Relaxed structures from a DFT study of the reaction SiCl2(g) → SiCl2* (addition to dangling bonds; the Si atom bridges the two sites) at two neighbouring atoms of a step's edge (bare Si and bare Si) on otherwise H-covered 4H-SiC(000-1) with bilayer steps

They can include metastable forms and reference structures, such as a clean host or a free molecule. Learned potentials proposed many of the starting structures, and made any amorphous part.

A slab (C80H70Si80), relaxed in r2SCAN+rVV10 with the first 96 atoms held:
230
Lattice="12.2996 0 0 0 21.3035 0 0 0 25" pbc="T T F"
H 0 0 6
H 3.075 0 6
H 6.15 0 6
H 9.225 0 6
H 1.537 2.663 6
H 4.612 2.663 6
H 7.687 2.663 6
H 10.762 2.663 6
H 0 5.326 6
H 3.075 5.326 6
H 6.15 5.326 6
H 9.225 5.326 6
H 1.537 7.989 6
H 4.612 7.989 6
H 7.687 7.989 6
H 10.762 7.989 6
H 0 10.652 6
H 3.075 10.652 6
H 6.15 10.652 6
H 9.225 10.652 6
H 1.537 13.315 6
H 4.612 13.315 6
H 7.687 13.315 6
H 10.762 13.315 6
H 0 15.978 6
H 3.075 15.978 6
H 6.15 15.978 6
H 9.225 15.978 6
H 1.537 18.641 6
H 4.612 18.641 6
H 7.687 18.641 6
H 10.762 18.641 6
Si 0 0 7.49
Si 3.075 0 7.49
Si 6.15 0 7.49
Si 9.225 0 7.49
Si 1.537 2.663 7.49
Si 4.612 2.663 7.49
Si 7.687 2.663 7.49
Si 10.762 2.663 7.49
Si 0 5.326 7.49
Si 3.075 5.326 7.49
Si 6.15 5.326 7.49
Si 9.225 5.326 7.49
Si 1.537 7.989 7.49
Si 4.612 7.989 7.49
Si 7.687 7.989 7.49
Si 10.762 7.989 7.49
Si 0 10.652 7.49
Si 3.075 10.652 7.49
Si 6.15 10.652 7.49
Si 9.225 10.652 7.49
Si 1.537 13.315 7.49
Si 4.612 13.315 7.49
Si 7.687 13.315 7.49
Si 10.762 13.315 7.49
Si 0 15.978 7.49
Si 3.075 15.978 7.49
Si 6.15 15.978 7.49
Si 9.225 15.978 7.49
Si 1.537 18.641 7.49
Si 4.612 18.641 7.49
Si 7.687 18.641 7.49
Si 10.762 18.641 7.49
C 0 1.775 8.117
C 3.075 1.775 8.117
C 6.15 1.775 8.117
C 9.225 1.775 8.117
C 1.537 4.438 8.117
C 4.612 4.438 8.117
C 7.687 4.438 8.117
C 10.762 4.438 8.117
C 0 7.101 8.117
C 3.075 7.101 8.117
C 6.15 7.101 8.117
C 9.225 7.101 8.117
C 1.537 9.764 8.117
C 4.612 9.764 8.117
C 7.687 9.764 8.117
C 10.762 9.764 8.117
C 0 12.427 8.117
C 3.075 12.427 8.117
C 6.15 12.427 8.117
C 9.225 12.427 8.117
C 1.537 15.09 8.117
C 4.612 15.09 8.117
C 7.687 15.09 8.117
C 10.762 15.09 8.117
C 0 17.753 8.117
C 3.075 17.753 8.117
C 6.15 17.753 8.117
C 9.225 17.753 8.117
C 1.537 20.416 8.117
C 4.612 20.416 8.117
C 7.687 20.416 8.117
C 10.762 20.416 8.117
Si 0 1.78 10.002
Si 3.075 1.781 10.002
Si 6.149 1.781 10.002
Si 9.225 1.78 10.002
Si 1.537 4.443 9.999
Si 4.612 4.447 10.004
Si 7.688 4.443 9.999
Si 10.762 4.442 9.998
Si 0 7.104 10
Si 3.072 7.109 10.003
Si 6.153 7.109 10.003
Si 9.225 7.104 10
Si 1.532 9.766 9.995
Si 4.612 9.762 9.993
Si 7.693 9.766 9.995
Si 10.762 9.761 10
Si 3.072 12.416 9.999
Si 6.152 12.416 9.999
Si 9.227 12.423 9.999
Si 12.298 12.423 9.999
Si 1.538 15.086 10.008
Si 4.612 15.084 10.008
Si 7.686 15.086 10.009
Si 10.762 15.09 10.008
Si 0.001 17.746 10.014
Si 3.075 17.745 10.015
Si 6.149 17.745 10.015
Si 9.224 17.746 10.014
Si 1.538 20.422 9.986
Si 4.612 20.422 9.986
Si 7.687 20.422 9.986
Si 10.762 20.422 9.986
C 1.538 0.889 10.591
C 4.612 0.889 10.591
C 7.687 0.889 10.59
C 10.762 0.889 10.591
C 0 3.555 10.591
C 3.075 3.557 10.592
C 6.149 3.557 10.592
C 9.225 3.555 10.591
C 1.537 6.218 10.582
C 4.612 6.23 10.594
C 7.688 6.218 10.582
C 10.762 6.216 10.583
C -0.001 8.875 10.633
C 3.068 8.886 10.618
C 6.156 8.886 10.618
C 9.225 8.875 10.633
C 1.534 11.534 10.633
C 4.612 11.524 10.632
C 7.691 11.534 10.633
C 10.762 11.534 10.631
C -0.001 14.196 10.628
C 3.076 14.187 10.63
C 6.149 14.187 10.63
C 9.225 14.196 10.628
C 0.001 19.536 10.568
C 3.075 19.535 10.568
C 6.149 19.535 10.568
C 9.224 19.536 10.568
C 1.538 16.863 10.665
C 4.612 16.861 10.665
C 7.686 16.863 10.665
C 10.762 16.868 10.664
H 1.538 0.884 11.692
H 4.612 0.884 11.692
H 7.687 0.884 11.692
H 10.762 0.883 11.692
H 0 3.559 11.693
H 3.072 3.56 11.694
H 6.152 3.56 11.694
H 9.225 3.559 11.693
H 1.545 6.215 11.683
H 4.612 6.24 11.698
H 7.68 6.215 11.683
H 10.762 6.2 11.682
H 0 19.583 11.662
H 3.075 19.583 11.662
H 6.15 19.583 11.662
H 9.225 19.584 11.662
Si 3.027 8.873 12.499
Si 6.197 8.874 12.498
Si 9.234 8.868 12.514
Si 12.29 8.868 12.514
Si 1.532 11.521 12.521
Si 4.612 11.463 12.506
Si 7.693 11.521 12.521
Si 10.762 11.521 12.521
Si 3.081 14.154 12.518
Si 6.144 14.154 12.518
Si 9.226 14.177 12.516
Si 12.298 14.177 12.516
Si 1.541 16.833 12.565
Si 4.612 16.831 12.565
Si 7.683 16.833 12.565
Si 10.762 16.847 12.564
H 9.236 7.468 13.04
H 12.289 7.468 13.04
C 4.612 9.614 13.136
C 10.762 9.743 13.12
C 1.509 9.751 13.134
C 7.716 9.751 13.134
C 3.086 12.367 13.123
C 6.139 12.367 13.123
C 9.229 12.407 13.119
C 12.296 12.408 13.119
C 1.544 15.037 13.116
C 4.612 15.036 13.117
C 7.681 15.037 13.116
C 10.762 15.056 13.114
C 0.004 17.595 13.314
C 3.077 17.59 13.315
C 6.148 17.59 13.315
C 9.22 17.595 13.314
H 0.016 18.685 13.303
H 3.08 18.68 13.301
H 6.145 18.68 13.301
H 9.209 18.685 13.303
H 1.509 9.742 14.231
H 4.613 9.694 14.232
H 7.715 9.742 14.232
H 10.762 9.741 14.219
H 3.08 12.389 14.224
H 6.145 12.389 14.224
H 9.228 12.415 14.219
H 12.296 12.415 14.219
H 1.54 15.028 14.216
H 4.612 15.026 14.218
H 7.685 15.028 14.217
H 10.762 15.043 14.215
H 0.001 17.294 14.37
H 3.077 17.291 14.372
H 6.148 17.291 14.372
H 9.224 17.294 14.37

A slab (C80H70Si80), relaxed in r2SCAN+rVV10 with the first 96 atoms held:
230
Lattice="12.2996 0 0 0 21.3035 0 0 0 25" pbc="T T F"
H 0 0 6
H 3.075 0 6
H 6.15 0 6
H 9.225 0 6
H 1.537 2.663 6
H 4.612 2.663 6
H 7.687 2.663 6
H 10.762 2.663 6
H 0 5.326 6
H 3.075 5.326 6
H 6.15 5.326 6
H 9.225 5.326 6
H 1.537 7.989 6
H 4.612 7.989 6
H 7.687 7.989 6
H 10.762 7.989 6
H 0 10.652 6
H 3.075 10.652 6
H 6.15 10.652 6
H 9.225 10.652 6
H 1.537 13.315 6
H 4.612 13.315 6
H 7.687 13.315 6
H 10.762 13.315 6
H 0 15.978 6
H 3.075 15.978 6
H 6.15 15.978 6
H 9.225 15.978 6
H 1.537 18.641 6
H 4.612 18.641 6
H 7.687 18.641 6
H 10.762 18.641 6
Si 0 0 7.49
Si 3.075 0 7.49
Si 6.15 0 7.49
Si 9.225 0 7.49
Si 1.537 2.663 7.49
Si 4.612 2.663 7.49
Si 7.687 2.663 7.49
Si 10.762 2.663 7.49
Si 0 5.326 7.49
Si 3.075 5.326 7.49
Si 6.15 5.326 7.49
Si 9.225 5.326 7.49
Si 1.537 7.989 7.49
Si 4.612 7.989 7.49
Si 7.687 7.989 7.49
Si 10.762 7.989 7.49
Si 0 10.652 7.49
Si 3.075 10.652 7.49
Si 6.15 10.652 7.49
Si 9.225 10.652 7.49
Si 1.537 13.315 7.49
Si 4.612 13.315 7.49
Si 7.687 13.315 7.49
Si 10.762 13.315 7.49
Si 0 15.978 7.49
Si 3.075 15.978 7.49
Si 6.15 15.978 7.49
Si 9.225 15.978 7.49
Si 1.537 18.641 7.49
Si 4.612 18.641 7.49
Si 7.687 18.641 7.49
Si 10.762 18.641 7.49
C 0 1.775 8.117
C 3.075 1.775 8.117
C 6.15 1.775 8.117
C 9.225 1.775 8.117
C 1.537 4.438 8.117
C 4.612 4.438 8.117
C 7.687 4.438 8.117
C 10.762 4.438 8.117
C 0 7.101 8.117
C 3.075 7.101 8.117
C 6.15 7.101 8.117
C 9.225 7.101 8.117
C 1.537 9.764 8.117
C 4.612 9.764 8.117
C 7.687 9.764 8.117
C 10.762 9.764 8.117
C 0 12.427 8.117
C 3.075 12.427 8.117
C 6.15 12.427 8.117
C 9.225 12.427 8.117
C 1.537 15.09 8.117
C 4.612 15.09 8.117
C 7.687 15.09 8.117
C 10.762 15.09 8.117
C 0 17.753 8.117
C 3.075 17.753 8.117
C 6.15 17.753 8.117
C 9.225 17.753 8.117
C 1.537 20.416 8.117
C 4.612 20.416 8.117
C 7.687 20.416 8.117
C 10.762 20.416 8.117
Si 0 1.779 10.002
Si 3.075 1.78 10.002
Si 6.15 1.78 10.002
Si 9.225 1.779 10.002
Si 1.538 4.442 9.999
Si 4.612 4.443 10.001
Si 7.687 4.442 9.999
Si 10.762 4.441 9.998
Si 0 7.103 10
Si 3.075 7.105 10
Si 6.15 7.105 10
Si 9.224 7.103 10
Si 1.535 9.762 9.998
Si 4.612 9.764 9.996
Si 7.69 9.762 9.998
Si 10.762 9.76 10
Si -0.001 12.422 9.999
Si 3.074 12.42 9.999
Si 6.15 12.42 9.999
Si 9.225 12.422 9.999
Si 1.537 15.088 10.008
Si 4.612 15.087 10.008
Si 7.687 15.088 10.008
Si 10.762 15.088 10.008
Si 0 17.746 10.014
Si 3.075 17.746 10.014
Si 6.15 17.746 10.014
Si 9.225 17.746 10.014
Si 1.538 20.422 9.986
Si 4.612 20.422 9.986
Si 7.687 20.422 9.986
Si 10.762 20.422 9.986
C 1.538 0.889 10.59
C 4.612 0.889 10.59
C 7.687 0.889 10.59
C 10.762 0.889 10.59
C 0 3.555 10.591
C 3.075 3.555 10.592
C 6.15 3.555 10.592
C 9.225 3.555 10.591
C 1.539 6.218 10.584
C 4.612 6.22 10.585
C 7.686 6.217 10.584
C 10.762 6.216 10.582
C 0 8.874 10.632
C 3.074 8.881 10.622
C 6.15 8.881 10.622
C 9.225 8.874 10.632
C 1.536 11.532 10.632
C 4.612 11.532 10.633
C 7.688 11.532 10.632
C 10.762 11.532 10.63
C 0 14.194 10.629
C 3.075 14.192 10.629
C 6.15 14.192 10.629
C 9.225 14.194 10.629
C 0 19.536 10.567
C 3.075 19.536 10.567
C 6.15 19.536 10.567
C 9.225 19.536 10.567
C 1.538 16.865 10.664
C 4.612 16.865 10.664
C 7.687 16.865 10.664
C 10.762 16.866 10.664
H 1.538 0.883 11.692
H 4.612 0.883 11.692
H 7.687 0.883 11.692
H 10.762 0.883 11.692
H 0 3.559 11.693
H 3.074 3.558 11.693
H 6.15 3.559 11.693
H 9.225 3.559 11.693
H 1.546 6.21 11.684
H 4.613 6.22 11.688
H 7.679 6.21 11.684
H 10.762 6.199 11.682
H 0 19.584 11.661
H 3.075 19.583 11.661
H 6.15 19.583 11.661
H 9.225 19.584 11.661
Si 3.067 8.866 12.503
Si 6.157 8.865 12.504
Si 9.23 8.863 12.513
Si 12.294 8.863 12.513
Si 1.537 11.514 12.52
Si 4.612 11.508 12.52
Si 7.688 11.514 12.52
Si 10.762 11.515 12.521
Si 0 14.172 12.517
Si 3.075 14.169 12.517
Si 6.149 14.169 12.517
Si 9.225 14.172 12.517
Si 1.538 16.84 12.564
Si 4.612 16.839 12.565
Si 7.687 16.84 12.564
Si 10.762 16.842 12.564
H 9.238 7.462 13.036
H 12.287 7.462 13.036
C 1.529 9.73 13.127
C 4.612 9.716 13.132
C 7.696 9.729 13.127
C 10.762 9.737 13.121
C 0 12.397 13.118
C 3.075 12.391 13.119
C 6.149 12.391 13.119
C 9.225 12.397 13.118
C 1.538 15.046 13.115
C 4.612 15.045 13.115
C 7.686 15.046 13.115
C 10.762 15.049 13.115
C 0.001 17.598 13.314
C 3.075 17.597 13.314
C 6.149 17.597 13.314
C 9.224 17.598 13.314
H 0.002 18.688 13.302
H 3.076 18.687 13.302
H 6.148 18.687 13.302
H 9.223 18.688 13.302
H 1.53 9.732 14.225
H 4.612 9.724 14.229
H 7.694 9.732 14.226
H 10.762 9.737 14.22
H 0 12.405 14.218
H 3.075 12.403 14.22
H 6.15 12.402 14.22
H 9.225 12.405 14.218
H 1.538 15.035 14.216
H 4.612 15.034 14.216
H 7.687 15.035 14.216
H 10.762 15.037 14.216
H 0 17.297 14.37
H 3.075 17.296 14.37
H 6.15 17.296 14.37
H 9.225 17.297 14.37
